Relaxed structures from a DFT study of the reaction AlMe3 → AlMe2* + Me* (dissociative adsorption) on bare W(110)

They can include metastable forms and reference structures, such as a clean host or a free molecule. Learned potentials proposed many of the starting structures, and made any amorphous part.

A slab (W64), relaxed in r2SCAN+rVV10 with the first 32 atoms held:
64
Lattice="10.9511 0 0 -3.6504 10.3248 0 0 0 25" pbc="T T F"
W 0.913 1.291 6
W 3.65 1.291 6
W 6.388 1.291 6
W 9.126 1.291 6
W 0 3.872 6
W 2.738 3.872 6
W 5.475 3.872 6
W 8.213 3.872 6
W -0.913 6.453 6
W 1.825 6.453 6
W 4.563 6.453 6
W 7.301 6.453 6
W -1.825 9.034 6
W 0.913 9.034 6
W 3.65 9.034 6
W 6.388 9.034 6
W 0 0 8.235
W 2.738 0 8.235
W 5.476 0 8.235
W 8.213 0 8.235
W -0.913 2.581 8.235
W 1.825 2.581 8.235
W 4.563 2.581 8.235
W 7.301 2.581 8.235
W -1.825 5.162 8.235
W 0.913 5.162 8.235
W 3.65 5.162 8.235
W 6.388 5.162 8.235
W -2.738 7.744 8.235
W 0 7.744 8.235
W 2.738 7.744 8.235
W 5.475 7.744 8.235
W 0.913 1.291 10.479
W 3.65 1.29 10.479
W 6.388 1.291 10.479
W 9.126 1.29 10.479
W 0 3.872 10.479
W 2.738 3.872 10.479
W 5.475 3.872 10.478
W 8.213 3.872 10.479
W -0.912 6.453 10.479
W 1.825 6.453 10.479
W 4.563 6.453 10.479
W 7.301 6.453 10.479
W -1.825 9.034 10.479
W 0.913 9.034 10.479
W 3.65 9.034 10.479
W 6.388 9.034 10.479
W 0 0 12.641
W 2.738 0 12.642
W 5.476 0 12.642
W 8.213 0.001 12.641
W -0.912 2.581 12.641
W 1.825 2.581 12.641
W 4.563 2.581 12.641
W 7.3 2.582 12.641
W -1.825 5.162 12.641
W 0.912 5.163 12.641
W 3.65 5.163 12.641
W 6.388 5.162 12.641
W -2.738 7.743 12.641
W 0 7.744 12.641
W 2.738 7.744 12.641
W 5.476 7.743 12.641

A slab (AlC3H9W64), relaxed in r2SCAN+rVV10 with the first 32 atoms held:
77
Lattice="10.9511 0 0 -3.6504 10.3248 0 0 0 25" pbc="T T F"
W 0.913 1.291 6
W 3.65 1.291 6
W 6.388 1.291 6
W 9.126 1.291 6
W 0 3.872 6
W 2.738 3.872 6
W 5.475 3.872 6
W 8.213 3.872 6
W -0.913 6.453 6
W 1.825 6.453 6
W 4.563 6.453 6
W 7.301 6.453 6
W -1.825 9.034 6
W 0.913 9.034 6
W 3.65 9.034 6
W 6.388 9.034 6
W 0 0 8.235
W 2.738 0 8.235
W 5.476 0 8.235
W 8.213 0 8.235
W -0.913 2.581 8.235
W 1.825 2.581 8.235
W 4.563 2.581 8.235
W 7.301 2.581 8.235
W -1.825 5.162 8.235
W 0.913 5.162 8.235
W 3.65 5.162 8.235
W 6.388 5.162 8.235
W -2.738 7.744 8.235
W 0 7.744 8.235
W 2.738 7.744 8.235
W 5.475 7.744 8.235
W 0.905 1.28 10.453
W 3.648 1.287 10.483
W 6.369 1.298 10.487
W 9.117 1.29 10.474
W -0.001 3.877 10.481
W 2.756 3.861 10.481
W 5.483 3.871 10.491
W 8.213 3.872 10.485
W -0.897 6.45 10.479
W 7.312 6.45 10.484
W 1.825 6.452 10.478
W 4.57 6.466 10.45
W -1.823 9.029 10.481
W 0.914 9.032 10.482
W 3.648 9.039 10.47
W 6.388 9.033 10.471
W 0.006 0.004 12.628
W 8.218 0.022 12.639
W 1.789 2.527 12.609
W -0.874 2.552 12.641
W 3.688 5.221 12.602
W -0.007 7.715 12.644
W 2.735 7.746 12.64
W 5.474 7.74 12.621
W 8.204 7.751 12.642
W -0.904 10.297 12.639
W 1.83 10.313 12.622
W 7.341 2.598 12.659
W -1.805 5.142 12.683
W 0.913 5.131 12.684
W 6.38 5.19 12.661
W 4.535 2.577 12.84
C 7.61 4.301 14.356
H 5.374 1.872 14.75
H 7.566 3.252 14.757
Al 2.94 3.778 14.755
H 8.566 4.7 14.786
H 6.807 4.857 14.896
C 4.579 2.509 15.206
H 4.009 1.813 15.826
H 5.123 3.213 15.843
C 2.277 4.223 16.543
H 1.48 4.967 16.494
H 1.877 3.33 17.032
H 3.075 4.622 17.176

A slab (AlC3H9W64), relaxed in r2SCAN+rVV10 with the first 32 atoms held:
77
Lattice="10.9511 0 0 -3.6504 10.3248 0 0 0 25" pbc="T T F"
W 0.913 1.291 6
W 3.65 1.291 6
W 6.388 1.291 6
W 9.126 1.291 6
W 0 3.872 6
W 2.738 3.872 6
W 5.475 3.872 6
W 8.213 3.872 6
W -0.913 6.453 6
W 1.825 6.453 6
W 4.563 6.453 6
W 7.301 6.453 6
W -1.825 9.034 6
W 0.913 9.034 6
W 3.65 9.034 6
W 6.388 9.034 6
W 0 0 8.235
W 2.738 0 8.235
W 5.476 0 8.235
W 8.213 0 8.235
W -0.913 2.581 8.235
W 1.825 2.581 8.235
W 4.563 2.581 8.235
W 7.301 2.581 8.235
W -1.825 5.162 8.235
W 0.913 5.162 8.235
W 3.65 5.162 8.235
W 6.388 5.162 8.235
W -2.738 7.744 8.235
W 0 7.744 8.235
W 2.738 7.744 8.235
W 5.475 7.744 8.235
W 0.911 1.29 10.481
W 3.654 1.293 10.481
W 6.381 1.294 10.495
W 9.134 1.292 10.467
W 0.005 3.869 10.478
W 2.748 3.865 10.484
W 5.477 3.87 10.47
W 8.219 3.869 10.473
W -0.91 6.45 10.478
W 1.825 6.444 10.466
W 7.3 6.449 10.476
W 4.556 6.46 10.479
W -1.829 9.026 10.459
W 0.919 9.03 10.486
W 3.642 9.042 10.485
W 6.383 9.039 10.482
W 7.313 2.593 12.626
W 10.035 2.564 12.638
W -1.806 5.157 12.64
W 0.929 5.159 12.637
W 3.647 5.213 12.619
W 6.408 5.173 12.611
W -2.722 7.749 12.639
W 0.001 7.74 12.639
W 5.532 7.717 12.635
W -0.943 10.282 12.634
W 5.432 0.019 12.697
W 1.809 2.556 12.653
W 2.749 7.761 12.677
W 4.55 10.313 12.678
W 7.274 10.314 12.651
W 4.599 2.605 12.767
C 3.084 9.427 14.359
Al 3.559 1.233 14.798
H 4.912 3.91 14.83
H 3.041 8.38 14.767
H 4.057 9.827 14.76
H 2.301 9.975 14.928
C 4.551 2.971 15.264
H 5.365 2.597 15.893
H 3.714 3.279 15.904
H -0.939 9.73 16.396
C 3.165 0.389 16.522
H 4.072 0.276 17.124
H 2.468 1.011 17.092

A slab (AlC3H9W64), relaxed in r2SCAN+rVV10 with the first 32 atoms held:
77
Lattice="10.9511 0 0 -3.6504 10.3248 0 0 0 25" pbc="T T F"
W 0.913 1.291 6
W 3.65 1.291 6
W 6.388 1.291 6
W 9.126 1.291 6
W 0 3.872 6
W 2.738 3.872 6
W 5.475 3.872 6
W 8.213 3.872 6
W -0.913 6.453 6
W 1.825 6.453 6
W 4.563 6.453 6
W 7.301 6.453 6
W -1.825 9.034 6
W 0.913 9.034 6
W 3.65 9.034 6
W 6.388 9.034 6
W 0 0 8.235
W 2.738 0 8.235
W 5.476 0 8.235
W 8.213 0 8.235
W -0.913 2.581 8.235
W 1.825 2.581 8.235
W 4.563 2.581 8.235
W 7.301 2.581 8.235
W -1.825 5.162 8.235
W 0.913 5.162 8.235
W 3.65 5.162 8.235
W 6.388 5.162 8.235
W -2.738 7.744 8.235
W 0 7.744 8.235
W 2.738 7.744 8.235
W 5.475 7.744 8.235
W 0.908 1.292 10.476
W 3.647 1.288 10.475
W 6.378 1.299 10.486
W 9.125 1.291 10.468
W 0 3.872 10.472
W 2.745 3.858 10.479
W 5.467 3.873 10.486
W 8.2 3.88 10.487
W 4.579 6.45 10.477
W -0.909 6.45 10.479
W 1.826 6.451 10.47
W 7.302 6.458 10.47
W -1.825 9.035 10.48
W 0.916 9.03 10.476
W 3.651 9.033 10.47
W 6.386 9.038 10.474
W 10.946 0.007 12.638
W -0.911 2.58 12.639
W 1.818 2.581 12.636
W 7.322 2.563 12.611
W -1.802 5.164 12.629
W 0.918 5.162 12.64
W 3.649 5.168 12.624
W 0.005 7.743 12.642
W 2.742 7.734 12.638
W -2.733 7.753 12.619
W 5.475 7.752 12.628
W -0.917 10.319 12.623
W 1.833 10.293 12.619
W 4.567 10.322 12.638
W 4.552 2.567 12.778
W 6.399 5.171 12.78
H 4.716 1.327 14.691
Al 4.884 4.303 14.908
H 7.94 4.938 14.958
C 6.867 5.084 15.128
C 4.83 2.28 15.246
H 6.739 6.063 15.591
H 5.768 2.147 15.795
H 3.987 2.262 15.944
H 6.712 4.335 15.932
H 3.994 6.267 16.323
H 2.873 4.908 16.385
C 3.932 5.178 16.388
H 4.35 4.873 17.354

A slab (AlC3H9W64), relaxed in r2SCAN+rVV10 with the first 32 atoms held:
77
Lattice="10.9511 0 0 -3.6504 10.3248 0 0 0 25" pbc="T T F"
W 0.913 1.291 6
W 3.65 1.291 6
W 6.388 1.291 6
W 9.126 1.291 6
W 0 3.872 6
W 2.738 3.872 6
W 5.476 3.872 6
W 8.213 3.872 6
W -0.913 6.453 6
W 1.825 6.453 6
W 4.563 6.453 6
W 7.301 6.453 6
W -1.825 9.034 6
W 0.913 9.034 6
W 3.65 9.034 6
W 6.388 9.034 6
W 0 0 8.235
W 2.738 0 8.235
W 5.476 0 8.235
W 8.213 0 8.235
W -0.913 2.581 8.235
W 1.825 2.581 8.235
W 4.563 2.581 8.235
W 7.301 2.581 8.235
W -1.825 5.162 8.235
W 0.913 5.162 8.235
W 3.65 5.162 8.235
W 6.388 5.162 8.235
W -2.738 7.744 8.235
W 0 7.744 8.235
W 2.738 7.744 8.235
W 5.476 7.744 8.235
W 0.925 1.282 10.488
W 3.636 1.301 10.501
W 6.38 1.295 10.48
W 9.126 1.29 10.469
W 0.011 3.864 10.473
W 2.75 3.863 10.488
W 5.48 3.875 10.469
W 8.218 3.872 10.468
W -0.911 6.449 10.468
W 1.825 6.453 10.469
W 4.559 6.456 10.477
W 7.3 6.453 10.481
W -1.827 9.029 10.469
W 0.906 9.041 10.48
W 3.649 9.035 10.473
W 6.384 9.038 10.477
W 7.33 2.586 12.618
W 10.015 2.574 12.618
W -1.819 5.158 12.635
W 0.911 5.187 12.618
W 3.657 5.19 12.623
W 6.395 5.174 12.622
W 0.005 7.715 12.618
W 2.742 7.749 12.644
W 5.469 7.747 12.648
W 8.205 7.734 12.622
W 1.848 10.309 12.615
W 4.559 10.321 12.644
W 7.277 10.31 12.623
W 1.795 2.603 12.736
W 4.599 2.612 12.724
W -0.929 10.281 12.724
H 0.845 3.277 14.596
H 5.642 3.008 14.686
H -0.959 9.167 14.686
Al 3.176 1.626 14.826
C 4.899 2.495 15.343
C 1.575 2.759 15.276
C -0.719 10.037 15.343
H 5.489 1.729 15.853
H 0.924 2.118 15.877
H 1.964 3.586 15.878
H 0.201 9.734 15.851
H 4.618 3.287 16.044
H -1.558 10.038 16.047

A slab (AlC3H9W64), relaxed in r2SCAN+rVV10 with the first 32 atoms held:
77
Lattice="10.9511 0 0 -3.6504 10.3248 0 0 0 25" pbc="T T F"
W 0.913 1.291 6
W 3.65 1.291 6
W 6.388 1.291 6
W 9.126 1.291 6
W 0 3.872 6
W 2.738 3.872 6
W 5.475 3.872 6
W 8.213 3.872 6
W -0.913 6.453 6
W 1.825 6.453 6
W 4.563 6.453 6
W 7.301 6.453 6
W -1.825 9.034 6
W 0.913 9.034 6
W 3.65 9.034 6
W 6.388 9.034 6
W 0 0 8.235
W 2.738 0 8.235
W 5.476 0 8.235
W 8.213 0 8.235
W -0.913 2.581 8.235
W 1.825 2.581 8.235
W 4.563 2.581 8.235
W 7.301 2.581 8.235
W -1.825 5.162 8.235
W 0.913 5.162 8.235
W 3.65 5.162 8.235
W 6.388 5.162 8.235
W -2.738 7.744 8.235
W 0 7.744 8.235
W 2.738 7.744 8.235
W 5.475 7.744 8.235
W 0.907 1.288 10.466
W 3.657 1.288 10.491
W 6.389 1.286 10.481
W 9.131 1.293 10.474
W 0.005 3.868 10.48
W 2.744 3.866 10.484
W 5.47 3.874 10.488
W 8.218 3.879 10.459
W 1.832 6.448 10.476
W -0.913 6.458 10.475
W 4.563 6.461 10.467
W 7.298 6.456 10.48
W -1.832 9.036 10.474
W 0.914 9.035 10.469
W 3.637 9.041 10.485
W 6.382 9.037 10.48
W -0.006 0.014 12.638
W -0.891 2.585 12.642
W 7.319 2.63 12.636
W 0.864 5.188 12.632
W 6.391 5.17 12.643
W 9.113 5.155 12.637
W -0.019 7.733 12.611
W 2.733 7.705 12.627
W 5.459 7.741 12.64
W 8.196 7.744 12.644
W -0.939 10.314 12.614
W 8.215 0.016 12.659
W 1.838 2.596 12.675
W 4.61 2.58 12.677
W 3.637 5.154 12.677
W 1.803 10.295 12.769
C 3.328 3.47 14.361
Al 6.651 1.198 14.807
H 2.359 3.067 14.766
H 3.361 4.52 14.763
H 0.691 9.593 14.815
H 4.121 2.939 14.929
C 1.447 10.25 15.265
H 4.529 0.654 15.854
H 2.007 9.599 15.944
H 8.124 2.535 16.433
C 7.279 1.854 16.543
H 6.483 2.382 17.076
H 7.594 1.014 17.169

A slab (AlC3H9W64), relaxed in r2SCAN+rVV10 with the first 32 atoms held:
77
Lattice="10.9511 0 0 -3.6504 10.3248 0 0 0 25" pbc="T T F"
W 0.913 1.291 6
W 3.65 1.291 6
W 6.388 1.291 6
W 9.126 1.291 6
W 0 3.872 6
W 2.738 3.872 6
W 5.475 3.872 6
W 8.213 3.872 6
W -0.913 6.453 6
W 1.825 6.453 6
W 4.563 6.453 6
W 7.301 6.453 6
W -1.825 9.034 6
W 0.913 9.034 6
W 3.65 9.034 6
W 6.388 9.034 6
W 0 0 8.235
W 2.738 0 8.235
W 5.476 0 8.235
W 8.213 0 8.235
W -0.913 2.581 8.235
W 1.825 2.581 8.235
W 4.563 2.581 8.235
W 7.301 2.581 8.235
W -1.825 5.162 8.235
W 0.913 5.162 8.235
W 3.65 5.162 8.235
W 6.388 5.162 8.235
W -2.738 7.744 8.235
W 0 7.744 8.235
W 2.738 7.744 8.235
W 5.475 7.744 8.235
W 0.911 1.291 10.481
W 3.647 1.287 10.483
W 6.372 1.304 10.481
W 9.125 1.29 10.478
W 0.005 3.871 10.471
W 2.752 3.856 10.487
W 5.472 3.878 10.491
W 8.223 3.883 10.45
W 1.828 6.444 10.474
W -0.914 6.452 10.471
W 4.563 6.453 10.485
W 7.294 6.463 10.483
W -1.831 9.035 10.481
W 0.905 9.023 10.452
W 3.655 9.035 10.481
W 6.38 9.048 10.479
W 2.709 -0.001 12.639
W -0.908 2.58 12.64
W 1.815 2.581 12.623
W 7.345 2.637 12.6
W 0.932 5.174 12.639
W 9.123 5.16 12.621
W -2.728 7.737 12.641
W 0.002 7.75 12.627
W 2.697 7.769 12.642
W 1.785 10.272 12.608
W 7.277 10.309 12.644
W 3.653 5.205 12.659
W 6.418 5.164 12.66
W 5.449 7.756 12.682
W 4.533 10.314 12.685
W 4.571 2.554 12.84
C 5.169 6.026 14.356
Al 6.236 1.438 14.754
H 3.648 3.115 14.75
H 4.196 5.632 14.758
H 5.227 7.058 14.789
H 5.962 5.453 14.893
C 4.51 2.572 15.21
H 4.036 1.811 15.834
H 4.998 3.32 15.843
H 7.789 0.331 16.459
C 6.915 0.982 16.532
H 6.154 0.468 17.125
H 7.214 1.883 17.076

A slab (AlC3H9W64), relaxed in r2SCAN+rVV10 with the first 32 atoms held:
77
Lattice="10.9511 0 0 -3.6504 10.3248 0 0 0 25" pbc="T T F"
W 0.913 1.291 6
W 3.65 1.291 6
W 6.388 1.291 6
W 9.126 1.291 6
W 0 3.872 6
W 2.738 3.872 6
W 5.475 3.872 6
W 8.213 3.872 6
W -0.913 6.453 6
W 1.825 6.453 6
W 4.563 6.453 6
W 7.301 6.453 6
W -1.825 9.034 6
W 0.913 9.034 6
W 3.65 9.034 6
W 6.388 9.034 6
W 0 0 8.235
W 2.738 0 8.235
W 5.476 0 8.235
W 8.213 0 8.235
W -0.913 2.581 8.235
W 1.825 2.581 8.235
W 4.563 2.581 8.235
W 7.301 2.581 8.235
W -1.825 5.162 8.235
W 0.913 5.162 8.235
W 3.65 5.162 8.235
W 6.388 5.162 8.235
W -2.738 7.744 8.235
W 0 7.744 8.235
W 2.738 7.744 8.235
W 5.475 7.744 8.235
W 0.911 1.291 10.482
W 3.647 1.287 10.483
W 6.372 1.304 10.481
W 9.125 1.29 10.478
W 0.005 3.871 10.471
W 2.751 3.856 10.487
W 5.472 3.878 10.491
W 8.223 3.883 10.45
W 1.828 6.444 10.474
W -0.914 6.452 10.471
W 4.563 6.453 10.485
W 7.294 6.463 10.484
W -1.831 9.035 10.481
W 0.906 9.023 10.452
W 3.656 9.035 10.481
W 6.38 9.048 10.479
W 2.709 -0.001 12.639
W -0.908 2.579 12.641
W 1.814 2.582 12.623
W 7.344 2.637 12.601
W 0.932 5.175 12.639
W 9.123 5.16 12.621
W -2.728 7.737 12.642
W 0.002 7.75 12.627
W 2.697 7.77 12.642
W 1.785 10.273 12.608
W 7.277 10.308 12.644
W 3.653 5.205 12.66
W 6.417 5.164 12.661
W 5.45 7.756 12.682
W 4.533 10.314 12.684
W 4.57 2.554 12.841
C 5.168 6.026 14.357
Al 6.24 1.443 14.754
H 3.641 3.107 14.756
H 4.194 5.633 14.757
H 5.225 7.059 14.789
H 5.96 5.454 14.896
C 4.509 2.571 15.21
H 4.043 1.805 15.835
H 4.995 3.32 15.842
H 7.844 0.419 16.471
C 6.897 0.959 16.533
H 6.174 0.319 17.047
H 7.055 1.849 17.149

A slab (AlC3H9W64), relaxed in r2SCAN+rVV10 with the first 32 atoms held:
77
Lattice="10.9511 0 0 -3.6504 10.3248 0 0 0 25" pbc="T T F"
W 0.913 1.291 6
W 3.65 1.291 6
W 6.388 1.291 6
W 9.126 1.291 6
W 0 3.872 6
W 2.738 3.872 6
W 5.476 3.872 6
W 8.213 3.872 6
W -0.913 6.453 6
W 1.825 6.453 6
W 4.563 6.453 6
W 7.301 6.453 6
W -1.825 9.034 6
W 0.913 9.034 6
W 3.65 9.034 6
W 6.388 9.034 6
W 0 0 8.235
W 2.738 0 8.235
W 5.476 0 8.235
W 8.213 0 8.235
W -0.913 2.581 8.235
W 1.825 2.581 8.235
W 4.563 2.581 8.235
W 7.301 2.581 8.235
W -1.825 5.162 8.235
W 0.913 5.162 8.235
W 3.65 5.162 8.235
W 6.388 5.162 8.235
W -2.738 7.744 8.235
W 0 7.744 8.235
W 2.738 7.744 8.235
W 5.476 7.744 8.235
W 0.909 1.278 10.459
W 3.653 1.281 10.477
W 6.38 1.288 10.475
W 9.118 1.292 10.482
W -0.001 3.877 10.487
W 2.75 3.869 10.472
W 5.474 3.873 10.484
W 8.214 3.872 10.48
W 1.832 6.446 10.483
W 7.31 6.449 10.473
W -0.9 6.454 10.466
W 4.558 6.462 10.471
W -1.823 9.031 10.48
W 0.922 9.027 10.486
W 3.644 9.045 10.472
W 6.387 9.031 10.472
W 0.016 0.01 12.634
W 5.489 0.012 12.64
W 8.222 0.025 12.638
W 1.797 2.533 12.631
W 6.375 5.197 12.646
W -2.736 7.75 12.633
W -0.019 7.71 12.633
W 5.511 7.764 12.596
W -0.878 2.546 12.65
W 4.546 2.598 12.691
W 7.31 2.592 12.675
W 0.865 5.108 12.652
W 9.126 5.139 12.675
W 3.684 5.222 12.723
W 2.72 7.735 12.689
W -0.886 10.32 12.652
C 7.597 4.31 14.342
Al 2.901 3.62 14.725
C 3.104 6.4 14.65
H 2.965 7.548 14.673
H 7.519 3.27 14.763
H 8.551 4.703 14.78
H 6.784 4.879 14.856
H 2.24 6.091 15.248
H 3.999 6.333 15.276
C 2.814 3.673 16.675
H 1.835 4.013 17.023
H 2.979 2.674 17.085
H 3.571 4.339 17.097
